Relaxed point defects in S3Pb2Na2 (P-3m1)

Each is one defect in a periodic cell, named by the atoms that it adds and removes. Nearby atoms may have rearranged, and its site needn't be the most stable one. Unless it was free, the lattice is the bulk crystal's, which may come from another functional.

One Pb vacancy (Na18Pb17S27), relaxed in r2SCAN+rVV10:
62
Lattice="12.7233 0 0 -6.3616 11.0187 0 12.7233 -7.3458 11.1454" pbc="T T T"
S 1.956 3.691 0.194
S 6.315 3.747 0.274
S 4.269 7.182 0.3
S -0.459 7.56 0.416
Pb -3.055 9.212 1.329
S 13.725 -0.104 1.443
Pb 0.392 10.052 1.442
Pb 8.802 2.458 1.467
Pb 4.221 2.43 1.925
Na -0.094 2.74 1.888
Pb 10.837 -1.198 2.096
Pb 6.059 6.043 2.123
Pb 1.817 6.31 2.253
Pb 10.461 5.893 2.533
S 1.84 1.051 2.988
S 10.743 1.252 3.351
S 3.869 4.851 3.471
S 8.433 -2.179 3.736
S 12.667 4.845 3.767
S 5.751 1.195 3.933
S 8.443 4.396 3.858
S 12.108 -2.536 4.095
Na 14.469 -1.396 4.106
Na 8.272 1.67 4.332
Na 5.916 -1.405 4.447
S 10.237 7.962 4.377
Na 7.82 6.743 4.945
Na 5.719 3.84 5.117
Na 12.859 1.018 5.225
Na 10.227 -0.533 5.334
Na 16.205 0.837 5.3
Na 10.765 3.352 5.261
Na 3.96 6.848 5.347
Na 1.941 4.112 5.663
Na 12.163 6.451 5.899
Na 8.154 -2.079 6.608
Na 6.192 1.25 6.722
Na 12.591 -2.47 6.827
S 14.459 -0.584 6.792
Na 8.425 4.44 6.785
S 8.794 1.817 6.885
Na 16.39 -2.384 6.981
S 6.158 5.872 7.033
S 16.587 2.715 7.207
S 8.378 -4.7 7.369
S 12.646 2.717 7.413
S 18.734 -1.139 7.95
S 16.678 -4.972 7.961
S 10.498 -1.312 7.957
Pb 14.707 1.379 8.679
Pb 4.158 5.062 8.655
Pb 10.507 1.322 8.825
Pb 12.702 4.976 9.153
Pb 21.231 -2.439 9.681
Pb 18.839 0.915 9.813
Pb 14.814 -5.883 9.885
Pb 16.994 -2.553 9.985
Pb 12.553 -1.958 9.992
S 17.058 -7.127 10.98
S 14.912 3.727 11.008
S 10.675 -3.603 11.142
S 20.968 -0.022 11.128
